Relaxed structures: I4/mmm Ca2ZnN2(110) on Fd-3m Si(111)

2 cells of Ca2ZnN2(110) on 5 of Si(111), with [1-11] along [1-21]; the film is strained by +3.5% and −2.3% in the plane and −0.1% along its normal. The learned potential PET-MAD placed the film on the substrate, for up to three pairs of terminations. DFT then relaxed up to 6 Å on each side of the interface, with the rest of the substrate held and the rest of the film rigid, and the same atoms of each slab alone.

The interface (36 Ca, 5 H, 36 N, 80 Si and 18 Zn atoms), relaxed in r2SCAN+rVV10:
175
Lattice="0 6.6516 0 -9.6007 -3.3258 0 0 0 60.48" pbc="T T F"
H -9.589 -3.32 7.035
H -7.669 0.006 7.035
H -3.829 0.006 7.035
H -5.749 3.332 7.035
H -1.909 3.332 7.035
Si -9.592 -3.322 8.529
Si -7.672 0.004 8.529
Si -3.832 0.004 8.529
Si -5.752 3.33 8.529
Si -1.911 3.33 8.529
Si -7.673 -2.215 9.285
Si -9.593 1.111 9.285
Si -5.753 1.111 9.285
Si -1.913 1.111 9.285
Si -3.833 4.437 9.285
Si -7.671 -2.214 11.634
Si -9.591 1.112 11.634
Si -5.751 1.112 11.634
Si -1.911 1.112 11.634
Si -3.831 4.438 11.634
Si -9.591 -1.106 12.414
Si -5.751 -1.106 12.414
Si -7.671 2.22 12.414
Si -3.831 2.22 12.414
Si -1.911 5.546 12.414
Si -5.76 -1.109 14.761
Si -7.681 2.217 14.761
Si -3.84 2.217 14.761
Si 0 2.217 14.761
Si -1.92 5.543 14.761
Si -7.681 0 15.544
Si -3.84 0 15.544
Si 0 0 15.544
Si -5.76 3.326 15.544
Si -1.92 3.326 15.544
Si -7.681 0 17.896
Si -3.84 0 17.896
Si 0 0 17.896
Si -5.76 3.326 17.896
Si -1.92 3.326 17.896
Si -7.681 -2.217 18.68
Si -5.76 1.109 18.68
Si -1.92 1.109 18.68
Si -3.84 4.434 18.68
Si 0 4.434 18.68
Si -7.681 -2.217 21.032
Si -5.76 1.109 21.032
Si -1.92 1.109 21.032
Si -3.84 4.434 21.032
Si 0 4.434 21.032
Si -5.76 -1.109 21.816
Si -7.681 2.217 21.816
Si -3.84 2.217 21.816
Si 0 2.217 21.816
Si -1.92 5.543 21.816
Si -5.76 -1.109 24.167
Si -7.681 2.217 24.167
Si -3.84 2.217 24.167
Si 0 2.217 24.167
Si -1.92 5.543 24.167
Si -7.681 0 24.951
Si -3.84 0 24.951
Si 0 0 24.951
Si -5.76 3.326 24.951
Si -1.92 3.326 24.951
Si -7.705 0.028 27.283
Si -3.812 -0.011 27.348
Si -0.029 0.021 27.288
Si -5.768 3.316 27.275
Si -1.913 3.312 27.336
Si -7.693 -2.2 27.988
Si -5.77 1.1 28.048
Si -3.858 4.391 28.092
Si -0.004 4.484 28.102
Si -1.893 1.11 28.216
Si -7.602 -2.132 30.292
Si -5.774 1.065 30.377
Si -3.876 4.264 30.431
Si -9.544 1.241 30.458
Si -1.77 1.044 30.632
Si -5.726 -1.128 31.2
Si -9.32 -0.906 31.343
Si -3.838 1.945 31.344
Si -7.542 2.435 31.291
Si -2.04 5.352 31.359
N -9.039 -0.557 33.047
N -7.367 2.761 33.024
N -3.963 1.678 33.086
N -2.275 4.975 33.065
Ca -6.272 0.724 33.442
Ca -4.896 3.811 33.444
Zn -7.731 -1.96 33.486
Ca -9.551 1.929 33.471
Ca -1.76 2.54 33.463
Zn -3.416 -0.197 33.738
Zn -5.624 -1.074 35.689
Zn -0.884 0.57 35.764
N -6.425 0.653 35.84
N -1.582 2.292 35.815
N -4.891 3.823 35.843
N -0.098 5.536 35.813
Ca -8.809 -0.113 35.889
Ca -4.078 1.627 35.913
Ca -7.217 2.869 35.895
Ca -2.468 4.577 35.913
Zn -8.044 -1.912 38.337
N -8.788 -0.24 38.336
Zn -3.244 -0.249 38.337
Ca -6.462 0.801 38.337
N -3.988 1.423 38.336
Ca -1.662 2.463 38.337
N -7.3 3.067 38.337
Ca -4.827 3.69 38.338
N -2.499 4.73 38.337
Ca -0.026 5.353 38.338
Zn -5.644 -1.081 40.855
Ca -8.863 -0.031 40.855
N -6.388 0.592 40.854
Zn -0.844 0.582 40.855
Ca -4.062 1.632 40.855
N -1.588 2.255 40.854
Ca -7.227 2.859 40.856
N -4.899 3.898 40.855
Ca -2.427 4.522 40.856
N -0.099 5.561 40.855
Zn -8.044 -1.912 43.373
N -8.788 -0.24 43.372
Zn -3.244 -0.249 43.373
Ca -6.462 0.801 43.373
N -3.988 1.423 43.372
Ca -1.662 2.463 43.373
N -7.3 3.067 43.373
Ca -4.827 3.69 43.374
N -2.499 4.73 43.373
Ca -0.026 5.353 43.374
Zn -5.644 -1.081 45.891
Ca -8.863 -0.031 45.891
N -6.388 0.592 45.89
Zn -0.844 0.582 45.891
Ca -4.062 1.632 45.891
N -1.588 2.255 45.89
Ca -7.227 2.859 45.892
N -4.899 3.898 45.89
Ca -2.427 4.522 45.892
N -0.099 5.561 45.89
Zn -8.044 -1.912 48.409
N -8.788 -0.24 48.408
Zn -3.244 -0.249 48.409
Ca -6.462 0.801 48.409
N -3.988 1.423 48.408
Ca -1.662 2.463 48.409
N -7.3 3.067 48.408
Ca -4.827 3.69 48.41
N -2.499 4.73 48.408
Ca -0.026 5.353 48.41
Zn -5.644 -1.08 50.93
Ca -8.862 -0.033 50.896
N -6.397 0.586 50.923
Zn -0.844 0.583 50.93
Ca -4.061 1.63 50.896
N -1.597 2.249 50.923
Ca -7.231 2.863 50.897
N -4.896 3.904 50.922
Ca -2.431 4.526 50.897
N -0.095 5.567 50.922
N -8.798 -0.243 53.357
Ca -6.491 0.865 53.365
N -3.998 1.42 53.357
Ca -1.69 2.528 53.365
N -7.299 3.067 53.357
Ca -4.8 3.628 53.368
N -2.499 4.73 53.357
Ca 0 5.291 53.368
Zn -8.045 -1.912 53.457
Zn -3.245 -0.249 53.457

The strained slab of I4/mmm Ca2ZnN2(110) alone (36 Ca, 36 N and 18 Zn atoms), relaxed in r2SCAN+rVV10:
90
Lattice="0 6.6516 0 -9.6007 -3.3258 0 0 0 33.6" pbc="T T F"
Zn -8.043 -1.909 6.703
Zn -3.243 -0.246 6.703
N -8.791 -0.239 6.812
Ca -6.485 0.868 6.803
N -3.99 1.423 6.812
Ca -1.685 2.531 6.803
N -7.295 3.073 6.812
Ca -4.8 3.628 6.802
N -2.495 4.736 6.812
Ca 0.001 5.291 6.802
Zn -5.642 -1.078 9.241
Zn -0.842 0.585 9.241
Ca -8.851 -0.037 9.271
N -6.387 0.595 9.253
Ca -4.051 1.626 9.271
N -1.587 2.258 9.253
Ca -7.234 2.87 9.272
N -4.898 3.901 9.253
Ca -2.433 4.533 9.272
N -0.097 5.564 9.253
Zn -8.042 -1.91 11.766
N -8.786 -0.238 11.764
Zn -3.241 -0.247 11.766
Ca -6.46 0.803 11.765
N -3.985 1.425 11.764
Ca -1.659 2.466 11.765
N -7.297 3.069 11.765
Ca -4.824 3.693 11.766
N -2.497 4.732 11.765
Ca -0.024 5.355 11.766
Zn -5.641 -1.079 14.284
Ca -8.86 -0.029 14.283
N -6.386 0.594 14.282
Zn -0.841 0.584 14.284
Ca -4.06 1.634 14.283
N -1.585 2.257 14.282
Ca -7.225 2.861 14.284
N -4.897 3.901 14.283
Ca -2.424 4.524 14.284
N -0.097 5.564 14.283
Zn -8.042 -1.91 16.802
N -8.786 -0.238 16.8
Zn -3.241 -0.247 16.802
Ca -6.46 0.803 16.801
N -3.985 1.425 16.8
Ca -1.659 2.466 16.801
N -7.297 3.069 16.801
Ca -4.824 3.693 16.802
N -2.497 4.732 16.801
Ca -0.024 5.355 16.802
Zn -5.641 -1.079 19.32
Ca -8.86 -0.029 19.319
N -6.386 0.594 19.318
Zn -0.841 0.584 19.32
Ca -4.06 1.634 19.319
N -1.585 2.257 19.318
Ca -7.225 2.861 19.32
N -4.897 3.901 19.319
Ca -2.424 4.524 19.32
N -0.097 5.564 19.319
Zn -8.042 -1.91 21.837
N -8.786 -0.238 21.836
Zn -3.241 -0.247 21.837
Ca -6.46 0.803 21.837
N -3.985 1.425 21.836
Ca -1.659 2.466 21.837
N -7.297 3.069 21.837
Ca -4.824 3.693 21.838
N -2.497 4.732 21.837
Ca -0.024 5.355 21.838
Ca -8.859 -0.031 24.324
Ca -4.059 1.632 24.324
Ca -7.229 2.865 24.325
N -4.893 3.906 24.35
Ca -2.429 4.528 24.325
N -0.093 5.569 24.35
Zn -5.642 -1.077 24.358
N -6.395 0.588 24.351
Zn -0.841 0.586 24.358
N -1.594 2.251 24.351
N -8.796 -0.241 26.785
Ca -6.488 0.867 26.793
N -3.996 1.422 26.785
Ca -9.598 1.967 26.796
Ca -1.688 2.53 26.793
N -7.297 3.069 26.785
Ca -4.798 3.63 26.796
N -2.496 4.732 26.785
Zn -8.043 -1.909 26.885
Zn -3.242 -0.246 26.885
